Relaxed crystal structures

Ba2YBiO6 (R-3), relaxed in HSE06:
{"group": "R-3", "cell": {"a": 6.069, "c": 14.768}, "sites": [["Ba", "6c", 0, 0, 0.2506], ["Y", "3a", 0, 0, 0], ["Bi", "3b", 0, 0, 0.5], ["O", "18f", 0.2174, 0.3454, 0.0856]]}

K3BiO3 (I-43m), relaxed in HSE06:
{"group": "I-43m", "cell": {"a": 10.746}, "sites": [["K", "24g", 0.3777, 0.3777, 0.1069], ["Bi", "8c", 0.148, 0.148, 0.148], ["O", "24g", 0.1321, 0.1321, 0.3387]]}

Cs3BiO3 (P213), relaxed in HSE06:
{"group": "P2_13", "cell": {"a": 9.343}, "sites": [["Cs", "4a", 0.0265, 0.0265, 0.0265], ["Cs", "4a", 0.5298, 0.5298, 0.5298], ["Cs", "4a", 0.7629, 0.7629, 0.7629], ["Bi", "4a", 0.2542, 0.2542, 0.2542], ["O", "12b", 0.0384, 0.2527, 0.2906]]}

Cs3BiO3 (I-43m), relaxed in HSE06:
{"group": "I-43m", "cell": {"a": 11.885}, "sites": [["Cs", "24g", 0.3804, 0.3804, 0.1174], ["Bi", "8c", 0.1549, 0.1549, 0.1549], ["O", "24g", 0.1393, 0.1393, 0.3271]]}

Cs3Bi2Cu3O6 (R-3m), relaxed in HSE06:
{"group": "R-3m", "cell": {"a": 6.861, "c": 25.177}, "sites": [["Cs", "3b", 0, 0, 0.5], ["Cs", "6c", 0, 0, 0.0717], ["Cu", "9e", 0.5, 0, 0], ["Bi", "6c", 0, 0, 0.2255], ["O", "18h", 0.5135, 0.4865, 0.0721]]}

Cs2TlBiO3 (P213), relaxed in HSE06:
{"group": "P2_13", "cell": {"a": 9.226}, "sites": [["Cs", "4a", 0.0106, 0.0106, 0.0106], ["Cs", "4a", 0.5096, 0.5096, 0.5096], ["Tl", "4a", 0.7401, 0.7401, 0.7401], ["Bi", "4a", 0.2396, 0.2396, 0.2396], ["O", "12b", 0.0191, 0.2561, 0.2602]]}

Cs11TlBi4O12 (R3), relaxed in HSE06:
{"group": "R3", "cell": {"a": 13.117, "c": 16.386}, "sites": [["Cs", "3a", 0, 0, 0.0225], ["Cs", "3a", 0, 0, 0.5206], ["Tl", "3a", 0, 0, 0.7419], ["Bi", "3a", 0, 0, 0.2502], ["Cs", "9b", 0.1509, 0.802, 0.328], ["Cs", "9b", 0.8066, 0.1322, 0.1598], ["Cs", "9b", 0.6584, 0.8181, 0.082], ["Bi", "9b", 1.0068, 0.4976, 0.255], ["O", "9b", 0.8438, 0.8988, 0.1913], ["O", "9b", 0.1503, 0.5582, 0.3325], ["O", "9b", 0.6461, 0.0849, 0.3159], ["O", "9b", 0.3777, 0.458, 0.1663]]}

Cs2NaBiO3 (P213), relaxed in HSE06:
{"group": "P2_13", "cell": {"a": 9.211}, "sites": [["Cs", "4a", 0.0148, 0.0148, 0.0148], ["Cs", "4a", 0.5003, 0.5003, 0.5003], ["Na", "4a", 0.6991, 0.6991, 0.6991], ["Bi", "4a", 0.2409, 0.2409, 0.2409], ["O", "12b", 0.0222, 0.2421, 0.2771]]}

Rb3BiO3 (P213), relaxed in HSE06:
{"group": "P2_13", "cell": {"a": 8.878}, "sites": [["Rb", "4a", 0.0336, 0.0336, 0.0336], ["Rb", "4a", 0.5378, 0.5378, 0.5378], ["Rb", "4a", 0.7683, 0.7683, 0.7683], ["Bi", "4a", 0.2627, 0.2627, 0.2627], ["O", "12b", 0.0366, 0.2537, 0.3055]]}

CsK2BiO3 (P213), relaxed in HSE06:
{"group": "P2_13", "cell": {"a": 8.673}, "sites": [["K", "4a", 0.0419, 0.0419, 0.0419], ["K", "4a", 0.5491, 0.5491, 0.5491], ["Cs", "4a", 0.7889, 0.7889, 0.7889], ["Bi", "4a", 0.2685, 0.2685, 0.2685], ["O", "12b", 0.0372, 0.2558, 0.3129]]}

Rb2KBiO3 (P213), relaxed in HSE06:
{"group": "P2_13", "cell": {"a": 8.861}, "sites": [["Rb", "4a", 0.0313, 0.0313, 0.0313], ["Rb", "4a", 0.5319, 0.5319, 0.5319], ["K", "4a", 0.7536, 0.7536, 0.7536], ["Bi", "4a", 0.2605, 0.2605, 0.2605], ["O", "12b", 0.0338, 0.2532, 0.302]]}
